Relaxed surfaces of Y2PdZn16 (R3m)

Miller indices refer to the conventional cell with roughly a = 8.8 Å, c = 13.0 Å. A slab's termination, or an adsorbate's site, needn't be the most stable one. Unless it was free, the lattice is the bulk crystal's, which may come from another functional.

A (0001) slab (3 Pd, 6 Y and 48 Zn atoms), relaxed in r2SCAN with the first 19 atoms held:
57
Lattice="8.8543 0 0 -4.4271 7.668 0 0 0 27.0011" pbc="T T F"
Zn 0 5.112 11.978
Zn 2.18 1.259 12.619
Zn 6.674 1.259 12.619
Zn 4.427 5.151 12.619
Zn 4.427 0.021 12.791
Zn 2.232 3.823 12.791
Zn 6.622 3.823 12.791
Zn 0 2.484 12.981
Zn -2.276 6.426 12.981
Zn 2.276 6.426 12.981
Pd 4.427 2.556 13.694
Y 0 0 14.942
Zn 3.131 0.316 14.949
Zn 5.723 0.316 14.949
Zn 1.839 2.553 14.949
Zn 7.015 2.553 14.949
Zn 3.136 4.799 14.949
Zn 5.719 4.799 14.949
Y 0 5.112 15.023
Zn 0 0 7.883
Zn 0 2.548 8.297
Zn -2.22 6.394 8.297
Zn 2.22 6.394 8.297
Zn 4.427 0.024 8.398
Zn 2.234 3.822 8.398
Zn 6.62 3.822 8.398
Zn 2.186 1.262 8.598
Zn 6.669 1.262 8.598
Zn 4.427 5.144 8.598
Pd 0 5.112 9.261
Y 4.427 2.556 10.539
Zn -1.269 2.86 10.616
Zn 1.269 2.86 10.616
Zn -2.585 5.139 10.616
Zn 2.585 5.139 10.616
Zn -1.316 7.337 10.616
Zn 1.316 7.337 10.616
Y 0 0 10.932
Zn 4.427 2.556 16.276
Zn 0 2.598 16.932
Zn -2.178 6.369 16.932
Zn 2.178 6.369 16.932
Zn 2.185 1.262 17.132
Zn 6.669 1.262 17.132
Zn 4.427 5.145 17.132
Zn -2.163 3.863 17.314
Zn 2.163 3.863 17.314
Zn 0 7.609 17.314
Pd 0 0 18.011
Y 4.427 2.556 19.231
Y 0 5.112 19.151
Zn -1.262 2.233 19.358
Zn 1.262 2.233 19.358
Zn -3.125 5.459 19.358
Zn 3.125 5.459 19.358
Zn -1.862 7.645 19.358
Zn 1.862 7.645 19.358

A (0001) slab (3 Pd, 6 Y and 48 Zn atoms), relaxed in r2SCAN with the first 19 atoms held:
57
Lattice="8.8543 0 0 -4.4271 7.668 0 0 0 27.0365" pbc="T T F"
Zn -1.292 2.243 11.986
Zn 1.292 2.243 11.986
Y 0 5.112 11.978
Zn -3.131 5.428 11.986
Zn 3.131 5.428 11.986
Zn -1.839 7.665 11.986
Zn 1.839 7.665 11.986
Y 4.427 2.556 12.06
Zn 0 0 13.342
Zn 4.427 0.039 13.984
Zn 2.247 3.815 13.984
Zn 6.607 3.815 13.984
Zn 0 2.577 14.155
Zn -2.195 6.379 14.155
Zn 2.195 6.379 14.155
Zn 2.276 1.314 14.345
Zn 6.578 1.314 14.345
Zn 4.427 5.04 14.345
Pd 0 5.112 15.059
Zn 3.151 0.293 7.582
Zn 5.703 0.293 7.582
Zn 1.83 2.582 7.582
Zn 7.025 2.582 7.582
Zn 3.106 4.792 7.582
Zn 5.749 4.792 7.582
Y 0 0 7.751
Y 0 5.112 7.867
Zn 4.427 2.556 8.822
Zn 0 2.584 9.64
Zn -2.189 6.376 9.64
Zn 2.189 6.376 9.64
Zn 2.232 1.289 9.823
Zn 6.622 1.289 9.823
Zn 4.427 5.09 9.823
Zn -2.163 3.863 10.048
Zn 2.163 3.863 10.048
Zn 0 7.609 10.048
Pd 0 0 10.714
Y 4.427 2.556 16.319
Zn -1.314 2.89 16.301
Zn 1.314 2.89 16.301
Zn -2.581 5.085 16.301
Zn 2.581 5.085 16.301
Zn -1.267 7.361 16.301
Zn 1.267 7.361 16.301
Y 0 0 16.442
Zn 2.225 1.285 18.365
Zn 6.629 1.285 18.365
Zn 4.427 5.098 18.365
Zn 0 2.512 18.531
Zn -2.252 6.412 18.531
Zn 2.252 6.412 18.531
Zn 4.427 0.001 18.684
Zn 2.214 3.833 18.684
Zn 6.64 3.833 18.684
Zn 0 5.112 18.912
Pd 4.427 2.556 19.045

A (10-11) slab (2 Pd, 4 Y and 32 Zn atoms), relaxed in r2SCAN with the first 13 atoms held:
38
Lattice="6.698 0 0 -0.8456 6.6444 0 0 0 27.5143" pbc="T T F"
Zn -0.57 6.402 11.62
Zn 2.802 3.432 11.98
Zn 0.308 3.907 12.861
Zn 2.016 5.845 12.861
Y 5.006 1.491 13.169
Zn 1.633 1.595 13.262
Zn 4.477 4.823 13.262
Zn -0.112 5.998 14.253
Zn 2.802 0.527 15.231
Zn 5.684 3.798 15.231
Y 2.262 3.907 15.328
Zn 0.308 1.456 15.604
Zn 4.447 6.155 15.604
Zn 0.827 5.171 7.84
Zn -0.224 3.112 8.569
Zn 2.737 6.473 8.569
Zn 1.087 0.771 8.833
Y 3.031 3.23 8.817
Zn 5.225 5.468 8.833
Zn 5.251 1.274 9.817
Pd 1.137 4.898 10.494
Zn 2.818 0.931 10.885
Zn 0.681 2.295 10.906
Zn 5.285 3.731 10.885
Zn 3.662 5.679 10.906
Zn 4.484 1.95 16.45
Pd 0.274 5.658 16.964
Zn 2.028 1.656 17.489
Zn -0.106 3.062 17.52
Zn 4.466 4.424 17.489
Zn 2.801 6.363 17.52
Zn 6.173 0.462 18.365
Zn 1.935 4.195 18.673
Y 4.136 2.257 19.592
Zn -0.547 4.629 19.556
Zn 1.191 6.603 19.556
Zn 0.795 2.19 19.817
Zn 3.78 5.579 19.817

A (01-12) slab (3 Pd, 6 Y and 48 Zn atoms), relaxed in r2SCAN with the first 19 atoms held:
57
Lattice="6.698 0 0 0 8.8543 0 0 0 29.2139" pbc="T T F"
Zn 4.477 2.151 12.605
Zn 4.477 6.704 12.605
Zn 6.128 4.427 12.688
Zn 2.016 3.131 13.1
Zn 2.016 5.723 13.1
Zn 5.684 0 13.153
Y 2.262 0 13.299
Zn 6.586 2.195 14.141
Zn 6.586 6.659 14.141
Y 4.16 4.427 15.012
Zn 4.447 1.292 15.158
Zn 0.788 4.427 15.152
Zn 4.447 7.563 15.158
Pd 0.272 0 15.65
Zn 1.956 2.247 15.668
Zn 1.956 6.607 15.668
Zn 2.79 0 16.598
Zn 6.161 2.588 16.609
Zn 6.161 6.266 16.609
Zn 5.165 2.073 7.819
Zn 5.165 6.782 7.819
Zn 0.367 0 7.953
Zn 2.836 1.276 8.093
Zn 6.243 4.427 8.126
Zn 2.836 7.579 8.093
Y 3.116 4.427 8.41
Zn 0.743 2.336 8.961
Zn 0.743 6.518 8.961
Y 4.968 0 10.132
Zn 1.684 0 10.249
Zn 5.307 3.147 10.276
Zn 5.307 5.707 10.276
Zn 2.784 2.219 10.674
Pd 1.116 4.427 10.65
Zn 2.784 6.636 10.674
Zn 0.331 1.851 11.591
Zn 0.331 7.003 11.591
Zn 3.632 4.427 11.697
Zn 5.294 0 17.648
Zn 3.605 2.269 17.604
Zn 3.605 6.586 17.604
Zn 1.165 1.284 18.051
Zn 1.165 7.57 18.051
Y 1.359 4.427 18.223
Zn 4.748 4.427 18.174
Zn 5.74 2.217 19.046
Zn 5.74 6.637 19.046
Y 3.36 0 19.937
Zn 0.012 0 20.305
Zn 3.592 3.123 20.315
Zn 3.592 5.731 20.315
Zn 1.237 2.145 20.582
Pd 5.98 4.427 20.619
Zn 1.237 6.709 20.582
Zn 1.668 4.427 21.342
Zn 5.505 1.983 21.509
Zn 5.505 6.871 21.509

A (11-20) slab (3 Pd, 6 Y and 48 Zn atoms), relaxed in r2SCAN with the first 19 atoms held:
57
Lattice="6.698 0 0 1.6912 9.9093 0 0 0 27.2898" pbc="T T F"
Pd 3.89 0.639 12.077
Zn 1.371 1.587 12.077
Zn 5.577 2.632 12.077
Y 0.847 4.956 12.077
Zn 4.219 5.096 12.077
Zn 6.867 8.051 12.077
Y 3.59 8.197 12.077
Zn 6.412 0.147 13.369
Zn 2.991 3.043 13.373
Zn 5.544 6.553 13.916
Zn 1.376 7.503 14.228
Zn 2.205 0.656 14.324
Zn 5.119 4.085 14.309
Zn 3.05 5.611 14.257
Zn 5.964 9.039 14.272
Zn 0.53 2.548 14.354
Zn 4.698 1.598 14.665
Zn 7.258 5.102 15.213
Zn 3.836 7.998 15.208
Zn 2.198 6.586 7.511
Zn 3.495 0.092 7.561
Zn 5.93 3.145 7.554
Zn 6.42 7.597 7.689
Y 6.67 0.049 7.775
Y 2.78 3.219 7.754
Pd 4.661 5.565 7.843
Zn 7.206 5.134 8.682
Zn 3.874 8.003 8.71
Zn 4.706 1.595 9.512
Zn 0.552 2.564 9.736
Zn 2.191 0.633 9.772
Zn 5.181 4.074 9.92
Zn 2.998 5.59 9.876
Zn 1.4 7.532 9.916
Zn 5.929 9.036 9.935
Zn 5.552 6.56 10.252
Zn 6.404 0.159 10.806
Zn 3 3.027 10.794
Y 0.015 0.013 16.39
Y 2.722 3.234 16.426
Pd 4.737 5.586 16.418
Zn 6.401 7.6 16.429
Zn 3.404 0.122 16.53
Zn 6.009 3.119 16.527
Zn 2.216 6.566 16.548
Zn 7.4 4.954 18.15
Zn 3.657 8.174 18.198
Zn 4.702 1.601 18.421
Zn 2.287 0.785 18.694
Zn 0.417 2.428 18.701
Zn 5.058 4.09 18.725
Zn 3.133 5.682 18.756
Zn 5.539 6.57 18.846
Zn 7.94 7.432 18.805
Zn 6.017 9.036 18.79
Zn 2.755 3.209 19.349
Zn 8.335 9.908 19.327

A (01-11) slab (5 Pd, 10 Y and 80 Zn atoms), relaxed in r2SCAN with the first 26 atoms held:
95
Lattice="8.8543 0 0 -4.4271 15.0789 0 0 0 26.1268" pbc="T T F"
Zn 0 8.559 11.479
Zn 4.427 9.131 11.772
Zn 0 4.243 11.874
Zn 0 14.412 12.052
Pd 4.427 15.063 12.352
Zn -1.296 6.251 12.718
Zn 1.296 6.251 12.718
Zn -2.18 13.478 12.923
Zn 2.18 13.478 12.923
Zn 2.588 1.063 12.992
Zn 6.266 1.063 12.992
Y 4.427 6.084 12.986
Zn -2.232 8.603 13.002
Zn 2.232 8.603 13.002
Y 0 11.181 13.028
Zn 2.276 3.765 13.058
Zn 6.578 3.765 13.058
Zn -3.136 10.958 13.26
Zn 3.136 10.958 13.26
Zn 0 2.232 13.68
Zn 4.427 2.805 13.973
Zn 4.427 12.996 14.075
Zn 0 8.086 14.253
Pd 4.427 8.737 14.553
Zn -3.131 15.004 14.919
Zn 3.131 15.004 14.919
Zn 4.427 11.96 7.86
Pd 0 12.597 8.246
Zn 3.07 3.786 8.399
Zn 5.785 3.786 8.399
Zn -2.202 11.056 8.443
Zn 2.202 11.056 8.443
Zn 2.086 6.123 8.494
Zn 6.768 6.123 8.494
Zn -2.429 13.704 8.459
Zn 2.429 13.704 8.459
Zn 2.314 1.411 8.644
Zn 6.54 1.411 8.644
Y 0 3.618 8.684
Zn -1.311 8.53 8.849
Zn 1.311 8.53 8.849
Y 4.427 8.835 8.756
Zn 0 0.331 9.173
Zn 0 14.951 9.152
Zn 4.427 5.667 9.634
Zn 0 10.511 9.765
Pd 0 6.351 10.06
Zn -1.315 12.552 10.584
Zn 1.315 12.552 10.584
Zn 2.246 4.757 10.748
Zn 6.609 4.757 10.748
Zn 2.632 7.361 10.749
Zn 6.222 7.361 10.749
Zn -2.257 14.934 10.741
Zn 2.257 14.934 10.741
Y 4.427 12.483 10.84
Y 4.427 2.454 10.896
Zn -2.303 10.139 10.871
Zn 2.303 10.139 10.871
Zn 1.281 2.193 11.061
Zn 7.573 2.193 11.061
Y 0 4.82 15.149
Zn 2.161 7.124 15.13
Zn 6.694 7.124 15.13
Y 0 14.796 15.095
Zn -1.824 9.842 15.23
Zn 1.824 9.842 15.23
Zn 2.157 2.301 15.253
Zn 6.697 2.301 15.253
Zn -2.142 12.479 15.25
Zn 2.142 12.479 15.25
Zn 3.118 4.67 15.373
Zn 5.736 4.67 15.373
Zn 4.427 10.933 15.945
Zn 4.427 6.712 16.248
Zn 0 11.538 16.358
Pd 4.427 2.388 16.729
Zn 0 1.92 16.913
Zn 3.095 8.663 17.152
Zn 5.759 8.663 17.152
Y 0 8.442 17.277
Y 4.427 13.607 17.302
Zn 2.167 0.781 17.351
Zn 6.687 0.781 17.351
Zn 2.048 3.534 17.508
Zn 6.806 3.534 17.508
Zn 2.172 6.152 17.525
Zn 6.683 6.152 17.525
Zn -2.324 11.054 17.531
Zn 2.324 11.054 17.531
Zn -1.402 13.361 17.664
Zn 1.402 13.361 17.664
Zn 4.427 4.673 17.854
Zn 4.427 0.31 18.14
Zn 0 5.138 18.117

A (0001) slab (2 Pd, 4 Y and 32 Zn atoms), relaxed in RPBE with the first 18 atoms held:
38
Lattice="9.0753 0 0 -4.5376 7.8594 0 0 0 22.8668" pbc="T T F"
Y 4.538 2.62 10.716
Zn -1.332 2.937 10.704
Zn 1.332 2.937 10.704
Zn -2.66 5.237 10.704
Zn 2.66 5.237 10.704
Zn -1.328 7.544 10.704
Zn 1.328 7.544 10.704
Y 0 0 10.771
Zn 0 5.24 12.095
Zn 2.23 1.287 12.741
Zn 6.845 1.287 12.741
Zn 4.538 5.284 12.741
Zn 4.538 0.032 12.933
Zn 2.296 3.914 12.933
Zn 6.779 3.914 12.933
Zn 0 2.528 13.146
Zn -2.348 6.595 13.146
Zn 2.348 6.595 13.146
Zn 0 0 7.779
Zn 0 2.626 8.298
Zn -2.263 6.546 8.298
Zn 2.263 6.546 8.298
Zn 4.538 0.026 8.368
Zn 2.292 3.917 8.368
Zn 6.784 3.917 8.368
Zn 2.268 1.31 8.625
Zn 6.807 1.31 8.625
Zn 4.538 5.24 8.625
Pd 0 5.24 9.281
Pd 4.538 2.62 13.753
Y 0 0 14.914
Y 0 5.24 15.028
Zn 3.206 0.34 15.285
Zn 5.869 0.34 15.285
Zn 1.897 2.607 15.285
Zn 7.178 2.607 15.285
Zn 3.228 4.913 15.285
Zn 5.847 4.913 15.285

A (0001) slab (2 Pd, 4 Y and 32 Zn atoms), relaxed in RPBE with the first 19 atoms held:
38
Lattice="9.0753 0 0 -4.5376 7.8594 0 0 0 22.8668" pbc="T T F"
Zn 0 0 6.529
Zn 0 2.626 7.048
Zn -2.263 6.546 7.048
Zn 2.263 6.546 7.048
Zn 4.538 0.026 7.118
Zn 2.292 3.917 7.118
Zn 6.784 3.917 7.118
Zn 2.268 1.31 7.375
Zn 6.807 1.31 7.375
Zn 4.538 5.24 7.375
Pd 0 5.24 8.031
Y 0 0 9.521
Y 4.538 2.62 9.466
Zn -1.332 2.937 9.454
Zn 1.332 2.937 9.454
Zn -2.66 5.237 9.454
Zn 2.66 5.237 9.454
Zn -1.328 7.544 9.454
Zn 1.328 7.544 9.454
Zn 0 5.24 10.671
Zn 2.233 1.289 11.5
Zn 6.842 1.289 11.5
Zn 4.538 5.281 11.5
Zn 4.538 0.039 11.723
Zn 2.302 3.91 11.723
Zn 6.773 3.91 11.723
Zn 0 2.549 11.915
Zn -2.33 6.585 11.915
Zn 2.33 6.585 11.915
Pd 4.538 2.62 12.511
Y 0 0 13.672
Y 0 5.24 13.71
Zn 3.201 0.337 14.057
Zn 5.874 0.337 14.057
Zn 1.892 2.604 14.057
Zn 7.183 2.604 14.057
Zn 3.229 4.919 14.057
Zn 5.847 4.919 14.057

A (0001) slab (2 Pd, 4 Y and 32 Zn atoms), relaxed in RPBE with the first 19 atoms held:
38
Lattice="9.0753 0 0 -4.5376 7.8594 0 0 0 22.8668" pbc="T T F"
Zn 3.206 0.34 6.332
Zn 5.869 0.34 6.332
Zn 1.897 2.607 6.332
Zn 7.178 2.607 6.332
Zn 3.228 4.913 6.332
Zn 5.847 4.913 6.332
Y 0 5.24 6.589
Y 0 0 6.702
Pd 4.538 2.62 7.864
Zn 0 2.528 8.471
Zn -2.348 6.595 8.471
Zn 2.348 6.595 8.471
Zn 4.538 0.032 8.684
Zn 2.296 3.914 8.684
Zn 6.779 3.914 8.684
Zn 2.23 1.287 8.875
Zn 6.845 1.287 8.875
Zn 4.538 5.284 8.875
Zn 0 5.24 9.521
Y 0 0 10.539
Y 4.538 2.62 10.895
Zn -1.308 2.919 10.96
Zn 1.308 2.919 10.96
Zn -2.664 5.267 10.96
Zn 2.664 5.267 10.96
Zn -1.356 7.532 10.96
Zn 1.356 7.532 10.96
Pd 0 5.24 12.328
Zn 2.243 1.295 13.011
Zn 6.832 1.295 13.011
Zn 4.538 5.269 13.011
Zn 4.538 0.03 13.253
Zn 2.294 3.915 13.253
Zn 6.781 3.915 13.253
Zn 0 2.637 13.421
Zn -2.254 6.541 13.421
Zn 2.254 6.541 13.421
Zn 0 0 13.733

A (0001) slab with C added as an adsorbate (1 C, 2 Pd, 4 Y and 32 Zn atoms), relaxed in RPBE with the first 19 atoms held:
39
Lattice="9.0753 0 0 -4.5376 7.8594 0 0 0 22.8668" pbc="T T F"
Zn 0 0 6.529
Zn 0 2.626 7.048
Zn -2.263 6.546 7.048
Zn 2.263 6.546 7.048
Zn 4.538 0.026 7.118
Zn 2.292 3.917 7.118
Zn 6.784 3.917 7.118
Zn 2.268 1.31 7.375
Zn 6.807 1.31 7.375
Zn 4.538 5.24 7.375
Pd 0 5.24 8.031
Y 0 0 9.521
Y 4.538 2.62 9.466
Zn -1.332 2.937 9.454
Zn 1.332 2.937 9.454
Zn -2.66 5.237 9.454
Zn 2.66 5.237 9.454
Zn -1.328 7.544 9.454
Zn 1.328 7.544 9.454
Zn 0.023 5.254 10.667
Zn 2.197 1.268 11.405
Zn 6.84 1.328 11.485
Zn 4.571 5.263 11.481
Zn 4.508 0.113 11.72
Zn 2.351 3.844 11.729
Zn -2.247 3.939 11.699
Zn 2.333 6.584 11.799
Zn 0.011 2.542 11.968
Zn -2.324 6.593 11.993
Pd 4.585 2.646 12.719
Y 0.178 5.352 13.724
Y 4.375 7.76 13.741
C 2.285 6.566 13.93
Zn 3.12 0.374 14.033
Zn 5.903 4.896 14.044
Zn 5.805 0.479 14.077
Zn 1.809 2.545 14.061
Zn 7.247 2.66 14.053
Zn 3.295 4.787 14.083
